Relaxed point defects in BaGe2O5 (Cmce)

Each is one defect in a periodic cell, named by the atoms that it adds and removes. Nearby atoms may have rearranged, and its site needn't be the most stable one. Unless it was free, the lattice is the bulk crystal's, which may come from another functional.

One Ba vacancy (Ba11Ge24O60, charge -2), loosely relaxed in r2SCAN:
95
Lattice="-8.319 -4.937 0 8.319 -4.937 0 0 0 14.3577" pbc="T T T"
Ba -2.782 -3.334 1.203
Ba 2.782 -3.333 1.203
O -1.349 -0.985 1.337
O 1.349 -0.984 1.336
O -2.797 -8.173 1.436
O 2.797 -8.173 1.435
O -4.169 -5.802 1.357
O -1.476 -5.812 1.351
O 1.477 -5.812 1.351
O 4.168 -5.802 1.357
O 0 -3.32 1.456
Ge 0 -5.05 2.001
Ge -5.64 -4.928 1.999
Ge 5.64 -4.928 2
Ge -2.757 -6.637 2.602
Ge 2.76 -6.636 2.601
Ge 0 -1.687 2.587
O -2.788 -4.973 3.43
O 2.787 -4.972 3.43
O 0 -0.04 3.403
O -4.166 -7.364 3.599
O 4.168 -7.364 3.597
O -1.366 -2.442 3.622
O 1.368 -2.442 3.619
O -1.459 -7.355 3.703
O 1.462 -7.354 3.703
O -5.573 -4.967 3.754
O -0.001 -5.013 3.755
O 5.573 -4.967 3.755
Ge 0.001 -6.66 4.562
Ge -2.766 -1.685 4.559
Ge 2.767 -1.685 4.558
Ge 0 -0.039 5.136
Ge -2.764 -4.972 5.168
Ge 2.765 -4.972 5.168
O 0.001 -8.214 5.761
O -4.206 -5.82 5.849
O 4.206 -5.821 5.849
O -2.775 -3.263 5.756
O 2.774 -3.263 5.756
O -1.337 -5.8 5.888
O 1.337 -5.8 5.887
O -1.428 -0.886 5.855
O 1.428 -0.888 5.853
Ba -5.544 -3.318 5.984
Ba -0.001 -3.318 5.986
Ba 5.546 -3.318 5.984
Ba -5.544 -6.555 8.303
Ba 5.545 -6.555 8.303
Ba 0 -6.547 8.321
O -1.432 -8.983 8.476
O 1.433 -8.984 8.474
O -4.193 -4.039 8.491
O -1.349 -4.038 8.501
O 1.349 -4.038 8.5
O 4.193 -4.039 8.491
O -2.781 -6.599 8.6
O 2.781 -6.599 8.599
O 0 -1.667 8.592
Ge 0.001 -9.829 9.172
Ge -2.773 -4.897 9.202
Ge 2.773 -4.897 9.202
Ge -2.774 -8.179 9.769
Ge 2.774 -8.179 9.768
Ge 0 -3.224 9.778
O -5.523 -4.919 10.542
O 5.525 -4.919 10.542
O 0.001 -4.887 10.563
O -1.371 -7.456 10.719
O 1.37 -7.456 10.716
O -1.399 -2.507 10.75
O 1.4 -2.507 10.749
O -4.156 -2.526 10.754
O 4.157 -2.526 10.755
O 0.001 -9.85 10.909
O -2.761 -4.916 10.946
O 2.763 -4.916 10.946
Ge 0 -8.196 11.749
Ge -2.771 -3.253 11.762
Ge 2.771 -3.253 11.762
Ge -5.519 -4.926 12.291
Ge 0 -4.89 12.31
Ge 5.52 -4.927 12.29
O -1.369 -9.001 12.947
O 1.37 -9 12.947
O 0 -6.594 12.863
O -2.793 -1.68 12.908
O 2.793 -1.68 12.908
O -4.108 -4.064 13.009
O 4.108 -4.064 13.008
O -1.421 -4.034 13.014
O 1.422 -4.034 13.014
Ba 0 -1.522 13.33
Ba -2.7 -6.619 13.352
Ba 2.7 -6.62 13.352

One Ba vacancy (Ba11Ge24O60, charge -1, atomic moments summing to 0.9 μB), relaxed in r2SCAN:
95
Lattice="-8.319 -4.937 0 8.319 -4.937 0 0 0 14.3577" pbc="T T T"
Ba -2.779 -3.334 1.148
Ba 2.779 -3.332 1.149
O -1.344 -0.982 1.342
O 1.344 -0.98 1.342
O -2.801 -8.17 1.433
O 2.801 -8.171 1.432
O -4.168 -5.801 1.357
O -1.48 -5.807 1.354
O 1.481 -5.807 1.354
O 4.169 -5.801 1.356
O 0 -3.319 1.455
Ge 0 -5.049 1.995
Ge -5.638 -4.926 1.984
Ge 5.639 -4.926 1.983
Ge -2.76 -6.636 2.583
Ge 2.763 -6.636 2.58
Ge 0.001 -1.698 2.572
O -2.799 -4.968 3.426
O 2.796 -4.97 3.427
O -0.004 -0.033 3.409
O -4.163 -7.356 3.601
O 4.166 -7.356 3.597
O -1.363 -2.432 3.628
O 1.364 -2.433 3.625
O -1.456 -7.349 3.695
O 1.459 -7.347 3.697
O -5.595 -4.962 3.75
O 5.591 -4.963 3.749
O -0.001 -5.005 3.753
Ge -0.001 -6.648 4.578
Ge -2.767 -1.686 4.572
Ge 2.767 -1.685 4.57
Ge -2.767 -4.966 5.172
Ge 2.767 -4.967 5.173
Ge 0 -0.034 5.159
O 0 -8.206 5.76
O -4.211 -5.813 5.841
O 4.212 -5.814 5.841
O -2.776 -3.259 5.755
O 2.775 -3.259 5.755
O -1.338 -5.8 5.878
O 1.338 -5.801 5.878
O -1.431 -0.882 5.855
O 1.431 -0.883 5.853
Ba -5.544 -3.313 6.034
Ba 0 -3.317 6.029
Ba 5.544 -3.311 6.031
Ba -5.544 -6.558 8.329
Ba 5.545 -6.558 8.329
Ba 0 -6.549 8.349
O -1.432 -8.987 8.476
O 1.433 -8.988 8.475
O -4.192 -4.042 8.492
O -1.348 -4.042 8.499
O 1.349 -4.041 8.5
O 4.194 -4.043 8.49
O -2.78 -6.604 8.597
O 2.781 -6.604 8.598
O 0 -1.67 8.591
Ge 0.001 -9.833 9.172
Ge -2.772 -4.901 9.2
Ge 2.774 -4.901 9.199
Ge -2.774 -8.183 9.77
Ge 2.775 -8.183 9.77
Ge 0 -3.228 9.779
O -5.522 -4.922 10.545
O 5.524 -4.922 10.544
O 0.001 -4.89 10.564
O -1.37 -7.461 10.72
O 1.37 -7.461 10.717
O -1.4 -2.51 10.749
O -4.156 -2.529 10.756
O 1.399 -2.51 10.751
O 4.155 -2.529 10.753
O 0.001 -9.853 10.91
O -2.761 -4.919 10.944
O 2.763 -4.919 10.943
Ge 0 -8.2 11.756
Ge -2.771 -3.257 11.764
Ge 2.771 -3.257 11.764
Ge -5.518 -4.931 12.294
Ge 0.001 -4.894 12.312
Ge 5.519 -4.931 12.294
O -1.37 -9.006 12.949
O 1.37 -9.005 12.948
O 0.001 -6.597 12.865
O -2.792 -1.685 12.91
O 2.793 -1.685 12.911
O -4.107 -4.068 13.009
O 4.107 -4.068 13.008
O -1.422 -4.037 13.013
O 1.423 -4.038 13.014
Ba -2.697 -6.621 13.329
Ba 2.698 -6.621 13.328
Ba 0.001 -1.525 13.307

One Ge vacancy (Ba12Ge23O60, charge -4), loosely relaxed in r2SCAN:
95
Lattice="-8.319 -4.937 0 8.319 -4.937 0 0 0 14.3577" pbc="T T T"
Ba -0.002 -8.254 1.05
Ba -2.767 -3.307 1.082
Ba 2.764 -3.307 1.083
O -4.122 -5.816 1.307
O -1.431 -5.821 1.306
O 1.428 -5.822 1.308
O 4.119 -5.815 1.306
O -1.345 -0.883 1.322
O 1.342 -0.882 1.32
O -2.789 -8.195 1.423
O 2.786 -8.195 1.423
O -0.001 -3.269 1.428
Ge -5.548 -4.963 2.009
Ge -0.002 -4.975 2.008
Ge 5.544 -4.963 2.009
Ge -2.779 -6.632 2.584
Ge 2.777 -6.631 2.585
Ge -0.001 -1.686 2.595
O -2.772 -4.963 3.373
O 2.771 -4.963 3.373
O -0.001 -0.026 3.398
O -1.375 -7.357 3.537
O 1.376 -7.357 3.542
O -4.186 -7.342 3.545
O 4.187 -7.342 3.541
O 1.398 -2.415 3.549
O -1.398 -2.415 3.553
O -0.001 -4.969 3.748
O 5.547 -4.95 3.75
O -5.549 -4.95 3.75
Ge -0.001 -6.633 4.561
Ge -2.765 -1.675 4.572
Ge 2.763 -1.675 4.572
Ge -2.774 -4.963 5.122
Ge 2.77 -4.962 5.123
Ge -0.002 -0.025 5.151
O -0.002 -8.194 5.71
O -2.756 -3.263 5.704
O 2.753 -3.263 5.704
O -4.207 -5.81 5.805
O -1.356 -5.842 5.798
O 1.353 -5.84 5.8
O 4.204 -5.81 5.804
O -1.431 -0.889 5.812
O 1.428 -0.89 5.811
Ba -0.001 -3.354 6.203
Ba -5.495 -3.282 6.195
Ba 5.491 -3.283 6.197
O -1.696 -8.799 8.41
O 1.695 -8.797 8.409
Ba 0 -6.837 8.465
Ba -5.853 -6.355 8.543
Ba 5.849 -6.357 8.542
O -1.316 -4.226 8.498
O 1.314 -4.223 8.499
O -4.07 -3.927 8.533
O 4.069 -3.928 8.533
O -0.003 -2.021 8.463
O -2.927 -6.563 8.616
O 2.93 -6.561 8.616
Ge -2.776 -4.914 9.213
Ge 2.773 -4.912 9.214
Ge -2.796 -8.17 9.711
Ge 2.796 -8.169 9.71
Ge -0.001 -3.319 9.701
O -5.463 -4.861 10.639
O 0 -4.939 10.614
O 5.466 -4.862 10.641
O -1.432 -7.438 10.806
O 1.431 -7.436 10.804
O -1.386 -2.585 10.78
O 1.384 -2.584 10.78
O -4.176 -2.503 10.834
O 4.175 -2.504 10.833
O -2.756 -4.92 10.971
O 2.756 -4.919 10.972
O 0.006 -0.051 11.137
Ge 0.001 -8.27 11.625
Ge -2.783 -3.261 11.755
Ge 2.781 -3.26 11.755
Ge -0.001 -4.923 12.348
Ge -5.554 -4.887 12.368
Ge 5.55 -4.888 12.37
O -0.001 -6.627 12.931
O 2.768 -1.671 12.95
O -2.771 -1.672 12.951
Ba -2.766 -6.571 13.102
Ba 2.764 -6.57 13.103
O -4.085 -4.063 13.067
O -1.421 -4.062 13.062
O 1.418 -4.061 13.063
O 4.082 -4.062 13.068
Ba -0.002 -1.588 13.059
O -1.441 -8.952 13.168
O 1.438 -8.948 13.168

One Ge vacancy (Ba12Ge23O60, charge -3, atomic moments summing to 0.8 μB), loosely relaxed in r2SCAN:
95
Lattice="-8.319 -4.937 0 8.319 -4.937 0 0 0 14.3577" pbc="T T T"
Ba -0.002 -8.253 1.103
Ba -2.767 -3.313 1.126
Ba 2.765 -3.313 1.126
O -4.121 -5.821 1.306
O -1.43 -5.822 1.303
O 1.427 -5.824 1.305
O 4.118 -5.82 1.304
O -1.344 -0.879 1.307
O 1.341 -0.878 1.306
O -2.778 -8.202 1.408
O 2.775 -8.202 1.408
O -0.001 -3.266 1.417
Ge -5.547 -4.968 2.008
Ge -0.002 -4.974 2.005
Ge 5.543 -4.968 2.007
Ge -2.777 -6.633 2.585
Ge 2.775 -6.633 2.585
Ge -0.001 -1.688 2.592
O -2.772 -4.967 3.375
O 2.771 -4.968 3.376
O -0.001 -0.028 3.392
O -1.372 -7.36 3.532
O 1.374 -7.36 3.538
O -4.183 -7.348 3.543
O 4.184 -7.348 3.539
O -1.401 -2.416 3.544
O 1.402 -2.416 3.539
O -5.547 -4.953 3.747
O 0 -4.968 3.746
O 5.547 -4.953 3.747
Ge -0.001 -6.633 4.56
Ge -2.766 -1.677 4.57
Ge 2.764 -1.677 4.57
Ge -2.775 -4.964 5.126
Ge 2.771 -4.964 5.126
Ge -0.002 -0.026 5.146
O -0.002 -8.195 5.706
O -2.757 -3.264 5.704
O 2.754 -3.263 5.704
O -4.208 -5.814 5.806
O -1.355 -5.842 5.798
O 1.352 -5.84 5.8
O 4.204 -5.815 5.804
O -1.429 -0.893 5.807
O 1.426 -0.894 5.805
Ba -0.002 -3.352 6.198
Ba -5.503 -3.287 6.186
Ba 5.499 -3.289 6.188
O -1.679 -8.799 8.413
O 1.678 -8.797 8.413
Ba -0.001 -6.821 8.417
Ba -5.832 -6.365 8.487
Ba 5.827 -6.366 8.486
O -1.324 -4.208 8.519
O 1.322 -4.206 8.52
O -0.002 -2.004 8.481
O -2.923 -6.561 8.631
O 2.925 -6.56 8.631
O -4.088 -3.944 8.558
O 4.086 -3.945 8.557
Ge -2.776 -4.913 9.228
Ge 2.774 -4.912 9.228
Ge -2.787 -8.169 9.702
Ge 2.785 -8.168 9.702
Ge -0.001 -3.309 9.705
O -5.605 -4.874 10.648
O 0 -4.927 10.624
O 5.604 -4.875 10.649
O -1.421 -7.425 10.806
O 1.419 -7.424 10.806
O -1.379 -2.558 10.803
O 1.378 -2.559 10.802
O 0.003 -9.841 10.899
O -4.206 -2.524 10.865
O 4.204 -2.524 10.864
O -2.804 -4.917 10.991
O 2.803 -4.918 10.991
Ge -0.001 -8.176 11.674
Ge -2.782 -3.253 11.76
Ge 2.78 -3.253 11.759
Ge -5.524 -4.901 12.377
Ge -0.001 -4.906 12.356
Ge 5.522 -4.901 12.377
O -0.001 -6.611 12.955
O -2.773 -1.676 12.965
O 2.771 -1.676 12.965
O -1.353 -9.007 13.051
O 1.351 -9.005 13.052
Ba -2.758 -6.568 13.141
Ba 2.756 -6.568 13.141
O -4.102 -4.063 13.094
O -1.428 -4.054 13.067
O 1.425 -4.055 13.067
O 4.1 -4.062 13.094
Ba -0.001 -1.633 13.107

One interstitial O atom (Ba12Ge24O61, charge -2), loosely relaxed in r2SCAN:
97
Lattice="-8.319 -4.937 0 8.319 -4.937 0 0 0 14.3577" pbc="T T T"
O 5.173 -4.908 0
Ba 2.852 -3.377 1.085
Ba -2.776 -3.345 1.119
Ba -0.022 -8.26 1.163
O 1.374 -0.975 1.347
O 1.403 -5.871 1.371
O -4.115 -5.836 1.369
O -1.425 -5.819 1.392
O -1.239 -0.996 1.359
O 4.017 -6.105 1.539
O -5.61 -3.335 1.497
O 0.038 -3.303 1.459
O -2.731 -8.108 1.579
Ge 5.524 -5.034 1.765
Ge -5.561 -5.022 2.052
Ge 0.015 -4.983 2.064
Ge -0.007 -1.72 2.613
Ge 2.749 -6.696 2.704
Ge -2.775 -6.64 2.681
O 0.024 -0.035 3.408
O -2.797 -4.965 3.455
O 2.692 -4.985 3.455
O 5.527 -5.026 3.579
O -1.398 -2.465 3.613
O -4.186 -7.357 3.668
O 1.334 -7.386 3.654
O -1.407 -7.344 3.721
O 1.355 -2.434 3.655
O 4.061 -7.435 3.797
O -5.569 -4.981 3.798
O -0.024 -4.962 3.813
Ge 5.529 -6.59 4.522
Ge -0.014 -6.599 4.646
Ge 2.747 -1.681 4.615
Ge 0.002 -9.87 5.146
Ge -2.783 -4.928 5.202
Ge 2.759 -4.936 5.187
O -0.004 -8.189 5.806
O 6.868 -5.773 5.801
O -2.758 -3.229 5.794
O 2.749 -3.239 5.802
O -4.208 -5.795 5.889
O -1.352 -5.781 5.905
O 1.339 -5.807 5.894
O 4.22 -5.741 5.853
O 1.412 -0.857 5.873
Ba -0.026 -3.272 6.013
Ba 5.539 -3.31 6.011
Ba -5.541 -3.292 6.058
Ba -0.024 -6.552 8.342
Ba -5.539 -6.534 8.299
Ba 5.538 -6.519 8.345
O 1.412 -8.97 8.484
O 4.222 -4.085 8.502
O -4.209 -4.031 8.47
O -1.352 -4.043 8.452
O 1.34 -4.02 8.459
O -0.004 -1.639 8.548
O -1.451 -8.993 8.554
O -2.756 -6.595 8.562
O 2.75 -6.589 8.554
Ge 0.002 -9.833 9.21
Ge -2.782 -4.898 9.156
Ge 2.76 -4.89 9.166
Ge 2.748 -8.147 9.742
Ge -0.013 -3.227 9.71
Ge -2.787 -8.175 9.833
O -0.02 -4.865 10.543
O -4.252 -7.328 10.561
O -5.564 -4.847 10.559
O -1.404 -2.483 10.639
O -1.393 -7.362 10.739
O 1.359 -7.393 10.705
O 4.134 -7.408 10.691
O 1.338 -2.44 10.697
O 5.531 -4.801 10.778
O 0.028 -9.793 10.947
O -2.792 -4.861 10.903
O 2.696 -4.841 10.898
Ge 2.75 -3.132 11.649
Ge -0.006 -8.108 11.743
Ge -2.773 -3.185 11.678
Ge -5.561 -4.806 12.306
Ge 0.016 -4.843 12.291
Ge 5.524 -4.793 12.592
O 4.014 -3.726 12.814
O -2.733 -1.718 12.783
O -5.609 -6.493 12.858
O 0.036 -6.523 12.896
O 1.374 -8.852 13.011
O -1.237 -8.83 12.996
O -4.115 -3.992 12.989
O -1.425 -4.008 12.964
O 1.403 -3.954 12.984
Ba -2.776 -6.486 13.239
Ba -0.024 -1.565 13.193
Ba 2.845 -6.45 13.262

One interstitial O atom (Ba12Ge24O61, charge -1, atomic moments summing to 0.9 μB), loosely relaxed in r2SCAN:
97
Lattice="-8.319 -4.937 0 8.319 -4.937 0 0 0 14.3577" pbc="T T T"
O 5.161 -4.907 0.005
Ba -2.77 -3.376 1.15
Ba 2.804 -3.36 1.14
Ba -0.002 -8.262 1.161
O 1.363 -0.963 1.341
O 1.428 -5.868 1.357
O -4.114 -5.85 1.358
O -1.418 -5.845 1.378
O -1.27 -0.978 1.362
O -2.743 -8.155 1.54
O 4.085 -6.093 1.525
O -5.588 -3.33 1.483
O 0.023 -3.309 1.456
Ge 5.543 -5.028 1.887
Ge -5.558 -5.022 2.044
Ge 0.02 -4.998 2.052
Ge -0.011 -1.727 2.617
Ge 2.757 -6.706 2.684
Ge -2.777 -6.645 2.659
O -2.794 -4.975 3.441
O 2.717 -5.002 3.437
O 0.012 -0.047 3.407
O -4.189 -7.368 3.629
O 1.334 -7.395 3.624
O -1.406 -2.463 3.608
O 1.363 -2.446 3.63
O -1.413 -7.36 3.684
O 5.529 -5.014 3.668
O 4.074 -7.436 3.77
O -5.568 -4.988 3.788
O -0.018 -4.976 3.798
Ge -0.016 -6.618 4.626
Ge -2.79 -1.679 4.561
Ge 2.751 -1.692 4.603
Ge -0.004 -0.014 5.148
Ge 2.763 -4.956 5.175
Ge -2.782 -4.947 5.189
O -0.008 -8.2 5.784
O -2.762 -3.251 5.789
O 2.755 -3.255 5.777
O -1.444 -0.863 5.82
O -4.208 -5.815 5.871
O -1.35 -5.801 5.885
O 1.34 -5.823 5.874
O 4.212 -5.771 5.861
O 1.412 -0.876 5.861
Ba -0.018 -3.293 6.023
Ba 5.539 -3.317 6.018
Ba -5.548 -3.306 6.057
Ba -5.547 -6.522 8.302
Ba -0.018 -6.535 8.337
Ba 5.536 -6.512 8.341
O -1.445 -8.965 8.536
O 1.412 -8.953 8.494
O 4.211 -4.058 8.492
O -4.21 -4.012 8.486
O -1.352 -4.025 8.471
O 1.339 -4.003 8.481
O -2.761 -6.575 8.566
O 2.753 -6.573 8.578
O -0.01 -1.628 8.571
Ge -0.004 -9.815 9.208
Ge -2.783 -4.88 9.169
Ge 2.762 -4.872 9.18
Ge -0.019 -3.209 9.732
Ge -2.792 -8.15 9.796
Ge 2.749 -8.135 9.752
O -4.247 -7.328 10.581
O -0.02 -4.851 10.558
O -5.569 -4.84 10.566
O -1.408 -7.363 10.749
O 1.361 -7.382 10.726
O 4.127 -7.395 10.727
O 5.528 -4.813 10.691
O -1.415 -2.466 10.675
O 1.332 -2.432 10.731
O 0.011 -9.781 10.949
O -2.796 -4.85 10.916
O 2.714 -4.825 10.917
Ge -0.015 -8.101 11.739
Ge -2.781 -3.179 11.699
Ge 2.756 -3.121 11.668
Ge -5.56 -4.805 12.31
Ge 0.016 -4.828 12.303
Ge 5.536 -4.798 12.472
O 4.076 -3.734 12.829
O -2.751 -1.669 12.82
O -5.59 -6.497 12.871
O 0.02 -6.518 12.9
O 1.36 -8.862 13.014
O -1.275 -8.849 12.998
O -4.118 -3.977 12.999
O -1.423 -3.982 12.979
O 1.423 -3.958 12.999
Ba -2.771 -6.451 13.202
Ba 2.797 -6.465 13.206
Ba -0.005 -1.564 13.192

One interstitial Ba atom (Ba13Ge24O60, charge +2), loosely relaxed in r2SCAN:
97
Lattice="-8.319 -4.937 0 8.319 -4.937 0 0 0 14.3577" pbc="T T T"
Ba -2.777 -3.35 1.198
Ba 0.035 -8.306 1.33
Ba 2.721 -3.376 1.345
O 4.11 -5.866 1.398
O 1.418 -5.848 1.411
O -1.348 -0.928 1.397
O 1.34 -0.91 1.413
O -5.554 -3.3 1.509
O -0.004 -3.301 1.509
O -4.16 -5.86 1.568
O -1.406 -5.86 1.558
O 5.538 -3.347 1.698
Ge 5.541 -5.078 2.145
Ge -5.593 -4.975 2.164
Ge 0.028 -4.979 2.158
Ge 2.774 -6.661 2.677
Ge -0.013 -1.722 2.677
Ge -2.779 -6.662 2.88
O -2.778 -4.972 3.538
O 2.769 -5.002 3.486
O -0.007 -0.064 3.485
O 1.362 -7.384 3.635
O 4.165 -7.401 3.638
O -1.404 -2.464 3.636
O 1.4 -2.445 3.637
O -1.379 -7.415 3.753
O 4.142 -2.477 3.76
O -5.564 -4.986 3.896
O 0.005 -4.987 3.89
O 5.539 -5.018 3.873
Ge 0.02 -6.647 4.69
Ge -2.778 -1.738 4.655
Ge 2.742 -1.709 4.696
Ge 2.778 -4.99 5.234
Ge -0.014 -0.054 5.233
Ge -2.779 -4.979 5.276
O 0.005 -8.23 5.832
O -2.777 -3.276 5.831
O 2.757 -3.294 5.835
O -1.355 -5.852 5.943
O 1.352 -5.859 5.914
O 4.191 -5.872 5.901
O -4.201 -5.849 5.947
O -1.427 -0.937 5.898
O 1.411 -0.922 5.919
Ba 5.541 -3.359 6.048
Ba -5.583 -3.325 6.03
Ba 0.028 -3.325 6.029
Ba -2.773 -1.656 8.249
Ba -5.57 -6.555 8.31
Ba 0.025 -6.555 8.293
O -4.34 -3.992 8.251
O -1.212 -3.996 8.255
O 4.212 -4.2 8.421
O 6.869 -4.212 8.408
O 1.394 -8.955 8.609
O 2.73 -6.608 8.644
O -2.769 -6.537 8.597
Ge -2.777 -4.739 8.611
O 1.372 -4.021 8.608
O 0.042 -1.672 8.65
Ge -0.003 -9.862 9.269
Ge 2.768 -4.929 9.268
Ge 5.547 -3.526 9.579
Ge 2.747 -8.131 9.816
Ge 0.032 -3.193 9.821
O -2.782 -4.11 10.244
O -1.237 -7.738 10.459
O 4.063 -2.768 10.496
O 5.555 -5.03 10.587
O -5.389 -4.877 10.597
O -0.145 -4.875 10.612
O 1.403 -7.436 10.877
O 4.023 -7.248 10.861
O 1.391 -2.502 10.871
O -1.246 -2.319 10.868
O -8.206 -4.947 11.017
O 2.685 -4.935 11.015
Ba -2.705 -6.038 11.352
Ge -2.775 -2.957 11.661
Ge 0.031 -8.22 11.781
Ge 2.77 -3.271 11.78
Ge 5.552 -4.867 12.32
Ge -5.54 -4.861 12.352
Ge 0.023 -4.852 12.372
O -5.359 -6.588 12.873
O -0.173 -6.588 12.871
O -4.036 -4.058 12.932
O -1.482 -4.056 12.95
O -1.362 -8.91 12.994
O 5.55 -6.533 12.977
O 4.146 -3.984 13.001
O 1.36 -8.986 13.097
O 1.441 -4.042 13.106
Ba 2.752 -6.548 13.284
Ba 0.031 -1.611 13.285
Ba -2.801 -6.82 14.118

One interstitial Ba atom (Ba13Ge24O60, charge +3, atomic moments summing to 0.9 μB), loosely relaxed in r2SCAN:
97
Lattice="-8.319 -4.937 0 8.319 -4.937 0 0 0 14.3577" pbc="T T T"
Ba -2.781 -3.345 1.26
Ba 0.025 -8.299 1.373
O 4.112 -5.859 1.402
O 1.422 -5.847 1.414
Ba 2.741 -3.369 1.37
O -1.345 -0.923 1.406
O 1.343 -0.906 1.406
O 2.768 -8.23 1.506
O -4.152 -5.859 1.534
O -1.404 -5.852 1.522
O -0.002 -3.292 1.503
O 5.544 -3.333 1.657
Ge 5.542 -5.059 2.138
Ge -5.581 -4.975 2.146
Ge 0.026 -4.975 2.141
Ge 2.78 -6.657 2.685
Ge -0.007 -1.716 2.682
Ge -2.772 -6.664 2.846
O -2.769 -4.974 3.513
O 2.777 -5.001 3.493
O 0.002 -0.061 3.491
O 1.374 -7.385 3.646
O -4.144 -2.461 3.641
O -1.394 -2.461 3.642
O 1.411 -2.439 3.632
O -1.368 -7.407 3.733
O 4.153 -2.473 3.741
O -5.551 -4.983 3.879
O 0.011 -4.988 3.874
O 5.548 -5.009 3.868
Ge 0.027 -6.641 4.686
Ge -2.77 -1.728 4.652
Ge 2.758 -1.701 4.684
Ge -2.766 -4.978 5.248
Ge 2.786 -4.987 5.239
Ge 0.001 -0.048 5.238
O 0.009 -8.225 5.838
O -2.766 -3.28 5.827
O 2.779 -3.286 5.832
O 1.358 -5.854 5.918
O 4.201 -5.868 5.905
O -4.185 -5.844 5.931
O -1.349 -5.849 5.931
O -1.416 -0.927 5.901
O 1.431 -0.914 5.915
Ba 5.554 -3.355 6.042
Ba -5.574 -3.324 6.014
Ba 0.052 -3.318 5.969
O -1.138 -3.982 8.208
Ba -2.756 -1.635 8.196
Ba -5.513 -6.562 8.266
Ba 0.022 -6.597 8.278
O -4.312 -3.989 8.259
Ge -2.719 -4.689 8.526
O 4.245 -4.222 8.458
O 6.888 -4.223 8.472
O 1.425 -8.987 8.623
O -2.741 -6.455 8.604
O 1.424 -4.044 8.578
O 0.083 -1.689 8.626
O 2.746 -6.631 8.672
Ge 2.793 -4.954 9.283
Ge 0.034 -0.023 9.273
Ge 5.552 -3.617 9.671
Ge 0.115 -3.238 9.724
Ge 2.716 -8.126 9.845
O -2.689 -3.866 10.167
O 4.076 -2.803 10.531
O -1.334 -7.746 10.552
O -5.347 -4.872 10.613
O -0.17 -4.873 10.564
O 5.528 -5.114 10.661
O -1.325 -2.386 10.734
O 1.321 -7.468 10.849
O 1.369 -2.508 10.856
O 3.93 -7.268 10.989
O 2.649 -4.946 11.025
O 0.053 -0.063 11.029
Ba -2.781 -5.949 11.243
Ge -0.019 -8.249 11.801
Ge 2.745 -3.284 11.79
Ge -2.875 -2.954 11.791
Ge -0.005 -4.851 12.326
Ge -5.571 -4.868 12.369
Ge 5.524 -4.868 12.388
O -0.218 -6.57 12.848
O -5.384 -6.593 12.866
O -1.516 -4.022 12.883
O -1.365 -8.945 13.042
O 5.561 -6.538 13.044
O -4.049 -4.091 12.969
O 4.102 -4 13.036
O 1.334 -8.985 13.09
O 1.394 -4.036 13.087
Ba 2.69 -6.534 13.363
Ba 0.034 -1.619 13.4
Ba -2.785 -6.803 14.052

One interstitial Ba atom (Ba13Ge24O60, charge +1, atomic moments summing to 0.8 μB), loosely relaxed in r2SCAN:
97
Lattice="-8.319 -4.937 0 8.319 -4.937 0 0 0 14.3577" pbc="T T T"
Ba -2.774 -3.336 1.191
Ba 0.033 -8.301 1.307
Ba 2.732 -3.366 1.313
O 4.113 -5.853 1.391
O 1.418 -5.841 1.408
O -1.346 -0.916 1.39
O 1.348 -0.904 1.41
O -5.551 -3.294 1.503
O 0 -3.294 1.504
O -4.137 -5.834 1.567
O -1.418 -5.835 1.564
O 5.542 -3.325 1.667
Ge 5.543 -5.053 2.13
Ge -5.586 -4.969 2.162
Ge 0.031 -4.97 2.16
Ge 2.774 -6.653 2.67
Ge -0.007 -1.716 2.671
Ge -2.776 -6.638 2.886
O 2.77 -4.998 3.481
O -0.004 -0.06 3.481
O 1.362 -7.38 3.626
O 4.167 -7.396 3.624
O -2.776 -4.98 3.614
O -1.401 -2.459 3.623
O 1.405 -2.442 3.628
O -1.374 -7.417 3.738
O 4.141 -2.479 3.741
O -5.567 -4.983 3.894
O 0.014 -4.983 3.891
O 5.542 -5.014 3.861
Ge -2.776 -1.736 4.647
Ge 0.018 -6.649 4.689
Ge 2.749 -1.711 4.693
Ge 2.779 -4.993 5.231
Ge -0.011 -0.057 5.231
Ge -2.776 -4.992 5.365
O 0.011 -8.236 5.826
O -2.776 -3.254 5.836
O 2.757 -3.3 5.827
O 1.359 -5.866 5.911
O 4.195 -5.872 5.893
O -1.427 -0.936 5.892
O 1.409 -0.929 5.914
O -4.23 -5.88 5.955
O -1.321 -5.881 5.952
Ba -5.584 -3.324 6.045
Ba 0.032 -3.323 6.045
Ba 5.543 -3.371 6.069
Ba 0.025 -6.553 8.339
O -4.459 -3.946 8.316
O -1.092 -3.948 8.32
Ba -2.774 -1.664 8.293
Ba -5.572 -6.551 8.351
Ge -2.776 -4.744 8.403
O 4.213 -4.21 8.429
O 6.87 -4.218 8.42
O 1.357 -8.947 8.618
O 1.411 -4.01 8.613
O -2.771 -6.657 8.652
O 2.71 -6.59 8.651
O 0.059 -1.652 8.656
Ge -0.016 -9.861 9.289
Ge 2.781 -4.927 9.287
Ge 5.546 -3.476 9.564
Ge 2.77 -8.163 9.781
Ge 0.004 -3.226 9.783
O -2.778 -4.075 10.095
O -1.227 -7.729 10.507
O 4.032 -2.773 10.532
O 5.553 -4.995 10.586
O -5.395 -4.9 10.62
O -0.14 -4.899 10.627
O 1.435 -7.47 10.897
O 4.018 -7.25 10.854
O 1.352 -2.534 10.89
O -1.243 -2.321 10.864
O -8.208 -4.957 11.04
O 2.677 -4.95 11.038
Ba -2.736 -5.974 11.268
Ge -2.777 -2.961 11.594
Ge 0.035 -8.221 11.791
Ge 2.753 -3.278 11.791
Ge 5.549 -4.862 12.321
Ge -5.56 -4.873 12.368
Ge 0.028 -4.87 12.378
O -5.391 -6.599 12.904
O -0.15 -6.6 12.9
O -4.043 -4.077 12.927
O -1.487 -4.081 12.943
O -1.365 -8.923 13.02
O 5.547 -6.544 12.951
O 4.143 -3.991 13.024
O 1.351 -8.996 13.127
O 1.437 -4.056 13.13
Ba 2.765 -6.561 13.258
Ba 0.012 -1.626 13.257
Ba -2.784 -6.786 14.056
